Relaxed crystal structures

Zr3TaN2 (Cmcm), relaxed in r2SCAN:
{"group": "Cmcm", "cell": {"a": 7.669, "b": 7.399, "c": 6.491}, "sites": [["Zr", "4c", 0, 0.2084, 0.25], ["Zr", "8e", 0.2932, 0, 0], ["Ta", "4c", 0, 0.8004, 0.25], ["N", "4a", 0, 0, 0], ["N", "4c", 0, 0.5115, 0.25]]}

ZrTa2N4 (Cmcm), relaxed in r2SCAN:
{"group": "Cmcm", "cell": {"a": 3.027, "b": 10.075, "c": 10.265}, "sites": [["Zr", "4c", 0, 0.1244, 0.25], ["Ta", "8f", 0, 0.3717, 0.0717], ["N", "4a", 0, 0, 0], ["N", "4c", 0, 0.4628, 0.25], ["N", "8f", 0, 0.2738, 0.6183]]}

ZrTa2N4 (C2/m), relaxed in r2SCAN:
{"group": "C2/m", "cell": {"a": 10.572, "b": 3.103, "c": 5.369, "beta": 102.5}, "sites": [["Zr", "2a", 0, 0, 0], ["Ta", "4i", 0.2314, 0, 0.7316], ["N", "4i", 0.1451, 0, 0.3604], ["N", "4i", 0.3695, 0, 0.1202]]}

Zr3TaN2 (R-3m), relaxed in r2SCAN:
{"group": "R-3m", "cell": {"a": 3.178, "c": 31.27}, "sites": [["Zr", "3a", 0, 0, 0], ["Zr", "6c", 0, 0, 0.2475], ["Ta", "3b", 0, 0, 0.5], ["N", "6c", 0, 0, 0.3753]]}

Zr3TaN2 (P4/nmm), relaxed in r2SCAN:
{"group": "P4/nmm", "origin": 2, "cell": {"a": 3.293, "c": 16.862}, "sites": [["Ta", "2c", 0.25, 0.25, 0.043], ["N", "2c", 0.25, 0.25, 0.1687], ["Zr", "2c", 0.25, 0.25, 0.297], ["Zr", "2c", 0.25, 0.25, 0.5614], ["N", "2c", 0.25, 0.25, 0.6963], ["Zr", "2c", 0.25, 0.25, 0.8338]]}
